Relaxed structures: P63mc AlN(10-10) on R-3m RbDyO2(0001)

4 cells of AlN(10-10) on 6 of RbDyO2(0001), with [1-21-3] along [1-100]; the film is strained by +4.6% and −3.2% in the plane and +0.0% along its normal. The learned potential PET-MAD placed the film on the substrate, for up to three pairs of terminations. DFT then relaxed up to 6 Å on each side of the interface, with the rest of the substrate held and the rest of the film rigid, and the same atoms of each slab alone.

The interface (56 Al, 18 Dy, 56 N, 36 O and 18 Rb atoms), relaxed in r2SCAN+rVV10:
184
Lattice="-5.1997 -3.002 0 5.1997 -9.0061 0 0 0 53.76" pbc="T T F"
Rb 1.603 -9.084 7.349
Rb -0.13 -6.082 7.349
Rb -1.863 -3.079 7.349
O 3.398 -10.044 9.185
O 1.665 -7.042 9.185
O -0.069 -4.04 9.185
O 0.041 -9.98 9.296
O -1.693 -6.978 9.296
O -3.426 -3.976 9.296
Dy 3.473 -7.999 10.28
Dy 1.74 -4.997 10.28
Dy 0.006 -1.995 10.28
Dy 1.717 -11.014 10.427
Dy -0.016 -8.012 10.427
Dy -1.749 -5.01 10.427
O 1.754 -8.991 11.548
O 5.16 -9.027 11.496
O 0.02 -5.989 11.548
O 3.427 -6.024 11.496
O -1.713 -2.987 11.548
O 1.694 -3.022 11.496
Rb 0 -10.007 13.594
Rb -1.733 -7.005 13.594
Rb 1.733 -7.005 13.594
Rb -3.466 -4.003 13.594
Rb 0 -4.003 13.594
Rb -1.733 -1.001 13.594
O 0 -8.005 15.688
O 3.466 -8.005 15.688
O -1.733 -5.003 15.688
O 1.733 -5.003 15.688
O -3.466 -2.001 15.688
O 0 -2.001 15.688
Dy 1.733 -9.006 16.832
Dy 0 -6.004 16.832
Dy 3.466 -6.004 16.832
Dy -1.733 -3.002 16.832
Dy 1.733 -3.002 16.832
Dy 0 0 16.832
O 0 -10.007 17.976
O -1.733 -7.005 17.976
O 1.733 -7.005 17.976
O -3.466 -4.003 17.976
O 0 -4.003 17.976
O -1.733 -1.001 17.976
Rb 0 -8.005 20.07
Rb 3.466 -8.005 20.07
Rb -1.733 -5.003 20.07
Rb 1.733 -5.003 20.07
Rb -3.466 -2.001 20.07
Rb 0 -2.001 20.07
O 0.006 -5.999 22.12
O 0.018 -11.996 22.199
O -1.719 -9.021 22.151
O 1.705 -9.015 22.167
O -3.465 -5.978 22.151
O -1.757 -3.02 22.166
Dy -1.72 -6.995 23.216
Dy 3.464 -10 23.277
Dy 1.727 -6.987 23.337
Dy 0.018 -4.017 23.312
Dy -0.028 -10.021 23.379
Dy -3.474 -4.007 23.405
O -0.025 -7.99 24.434
O 3.409 -8.027 24.426
O 1.766 -4.979 24.367
O -0.035 -2.033 24.397
O -1.713 -5.014 24.462
O -3.407 -1.972 24.503
Rb 1.657 -8.938 26.322
Rb -1.418 -2.95 26.345
Rb -1.942 -7.147 26.391
N -0.393 -7.849 29.437
N -2.991 -6.353 29.445
N -0.402 -1.853 29.444
N 2.21 -9.345 29.451
Al 3.092 -7.823 29.643
Al 0.489 -6.323 29.628
Al -2.116 -4.827 29.639
Al -4.72 -3.333 29.624
Al 0.574 -9.177 30.23
Al -2.024 -7.676 30.237
Al 0.572 -3.177 30.226
Al -2.03 -1.673 30.235
N -0.393 -10.863 30.295
N 2.203 -6.356 30.299
N -0.399 -4.859 30.299
N -3.005 -3.357 30.293
N 0.885 -8.633 32.088
Al 4.449 -8.471 32.126
N -1.711 -7.133 32.09
Al 1.847 -6.97 32.129
Al -0.752 -5.468 32.128
Al -3.354 -3.967 32.126
N 0.886 -2.63 32.087
N -1.714 -1.128 32.09
Al 1.861 -9.947 32.991
Al -0.739 -8.448 32.992
N 3.488 -7.131 33.007
N 0.888 -5.629 33.008
N -1.713 -4.128 33.007
Al 1.861 -3.943 32.991
N -4.311 -2.627 33.008
Al -0.739 -2.443 32.991
N 2.184 -9.386 34.777
N -0.415 -7.885 34.777
Al 3.155 -7.708 34.785
N -3.015 -6.384 34.777
Al 0.555 -6.207 34.785
Al -2.045 -4.706 34.785
Al -4.645 -3.205 34.785
N -0.415 -1.881 34.777
N -0.414 -10.888 35.7
Al 0.554 -9.209 35.693
Al -2.046 -7.708 35.693
N 2.186 -6.385 35.7
N -0.414 -4.884 35.7
N -3.014 -3.383 35.7
Al 0.554 -3.205 35.693
Al -2.046 -1.704 35.693
N 0.885 -8.636 37.464
Al 4.455 -8.459 37.471
N -1.715 -7.134 37.464
Al 1.855 -6.958 37.471
Al -0.745 -5.457 37.471
Al -3.345 -3.956 37.471
N 0.885 -2.631 37.464
N -1.715 -1.13 37.464
Al 1.854 -9.959 38.379
Al -0.746 -8.458 38.379
N 3.486 -7.135 38.387
N 0.886 -5.634 38.387
N -1.714 -4.133 38.387
Al 1.854 -3.955 38.379
N -4.314 -2.632 38.387
Al -0.746 -2.454 38.379
N 2.184 -9.386 40.15
N -0.415 -7.885 40.15
Al 3.155 -7.708 40.158
N -3.015 -6.384 40.15
Al 0.555 -6.207 40.158
Al -2.045 -4.706 40.158
Al -4.645 -3.205 40.158
N -0.415 -1.881 40.15
N -0.414 -10.888 41.073
Al 0.554 -9.209 41.066
Al -2.046 -7.708 41.066
N 2.186 -6.385 41.073
N -0.414 -4.884 41.073
N -3.014 -3.383 41.073
Al 0.554 -3.205 41.066
Al -2.046 -1.704 41.066
N 0.89 -8.629 42.843
N -1.71 -7.128 42.843
N 0.89 -2.625 42.843
N -1.71 -1.124 42.843
Al 4.462 -8.447 42.851
Al 1.862 -6.946 42.851
Al -0.738 -5.445 42.851
Al -3.338 -3.944 42.851
Al 1.846 -9.975 43.71
Al -0.754 -8.474 43.71
N 3.488 -7.132 43.748
N 0.888 -5.631 43.748
N -1.712 -4.13 43.748
Al 1.846 -3.971 43.71
N -4.311 -2.629 43.748
Al -0.754 -2.47 43.71
N 2.205 -9.355 45.553
N -0.395 -7.854 45.553
Al 3.174 -7.675 45.609
N -2.995 -6.353 45.553
Al 0.574 -6.174 45.609
Al -2.025 -4.673 45.609
Al -4.625 -3.172 45.609
N -0.395 -1.85 45.553
Al 0.487 -9.329 46.184
Al -2.113 -7.828 46.184
Al 0.487 -3.325 46.184
Al -2.113 -1.824 46.184
N -0.389 -10.845 46.371
N 2.211 -6.342 46.371
N -0.388 -4.841 46.371
N -2.988 -3.34 46.371

The strained slab of P63mc AlN(10-10) alone (56 Al and 56 N atoms), relaxed in r2SCAN+rVV10:
112
Lattice="-5.1997 -3.002 0 5.1997 -9.0061 0 0 0 30.24" pbc="T T F"
N 2.223 -9.322 6.657
N -0.377 -7.821 6.657
N -2.977 -6.32 6.657
N -0.377 -1.817 6.657
Al 3.097 -7.809 6.857
Al 0.497 -6.308 6.857
Al -2.103 -4.807 6.857
Al -4.703 -3.306 6.857
Al 0.588 -9.152 7.424
Al -2.012 -7.651 7.424
Al 0.588 -3.148 7.424
Al -2.012 -1.647 7.424
N -0.384 -10.835 7.492
N 2.216 -6.332 7.492
N -0.384 -4.831 7.492
N -2.983 -3.33 7.492
N 0.9 -8.611 9.289
Al 4.46 -8.449 9.325
N -1.7 -7.11 9.289
Al 1.86 -6.948 9.325
Al -0.739 -5.447 9.325
Al -3.339 -3.946 9.325
N 0.9 -2.607 9.289
N -1.7 -1.106 9.289
Al 1.875 -9.925 10.186
Al -0.725 -8.425 10.186
N 3.501 -7.108 10.203
N 0.902 -5.607 10.203
N -1.698 -4.106 10.203
Al 1.875 -3.921 10.186
N -4.298 -2.605 10.203
Al -0.725 -2.42 10.186
N 2.198 -9.364 11.973
N -0.402 -7.863 11.973
Al 3.168 -7.687 11.981
N -3.002 -6.362 11.973
Al 0.568 -6.186 11.981
Al -2.032 -4.685 11.981
Al -4.631 -3.184 11.981
N -0.402 -1.859 11.973
N -0.401 -10.866 12.896
Al 0.567 -9.187 12.888
Al -2.033 -7.686 12.888
N 2.199 -6.363 12.896
N -0.401 -4.862 12.896
N -3.001 -3.361 12.896
Al 0.567 -3.183 12.888
Al -2.033 -1.682 12.888
N 0.898 -8.614 14.659
Al 4.468 -8.437 14.667
N -1.702 -7.113 14.659
Al 1.868 -6.936 14.667
Al -0.732 -5.435 14.667
Al -3.332 -3.934 14.667
N 0.898 -2.61 14.659
N -1.702 -1.109 14.659
Al 1.867 -9.938 15.575
Al -0.733 -8.437 15.575
N 3.499 -7.113 15.582
N 0.899 -5.612 15.582
N -1.701 -4.111 15.582
Al 1.867 -3.933 15.575
N -4.301 -2.61 15.582
Al -0.733 -2.433 15.575
N 2.198 -9.364 17.346
N -0.402 -7.863 17.346
N -3.002 -6.362 17.346
N -0.402 -1.859 17.346
Al 3.168 -7.687 17.353
Al 0.568 -6.186 17.353
Al -2.032 -4.685 17.353
Al -4.631 -3.184 17.353
N -0.401 -10.866 18.269
Al 0.567 -9.187 18.261
Al -2.033 -7.686 18.261
N 2.199 -6.363 18.269
N -0.401 -4.862 18.269
N -3.001 -3.361 18.269
Al 0.567 -3.183 18.261
Al -2.033 -1.682 18.261
N 0.903 -8.607 20.038
Al 4.475 -8.425 20.047
N -1.697 -7.106 20.038
Al 1.875 -6.924 20.047
Al -0.724 -5.423 20.047
Al -3.324 -3.922 20.047
N 0.903 -2.603 20.038
N -1.697 -1.102 20.038
Al 1.86 -9.953 20.905
Al -0.74 -8.452 20.905
N 3.502 -7.11 20.944
N 0.902 -5.609 20.944
N -1.698 -4.108 20.944
Al 1.86 -3.949 20.905
N -4.298 -2.607 20.944
Al -0.74 -2.448 20.905
N 2.218 -9.333 22.748
N -0.382 -7.832 22.748
N -2.981 -6.331 22.748
N -0.382 -1.828 22.748
Al 3.188 -7.653 22.804
Al 0.588 -6.152 22.804
Al -2.012 -4.651 22.804
Al -4.612 -3.15 22.804
Al 0.5 -9.307 23.379
Al -2.1 -7.806 23.379
Al 0.5 -3.303 23.379
Al -2.1 -1.802 23.379
N -0.375 -10.823 23.566
N 2.225 -6.32 23.566
N -0.375 -4.819 23.566
N -2.975 -3.318 23.566
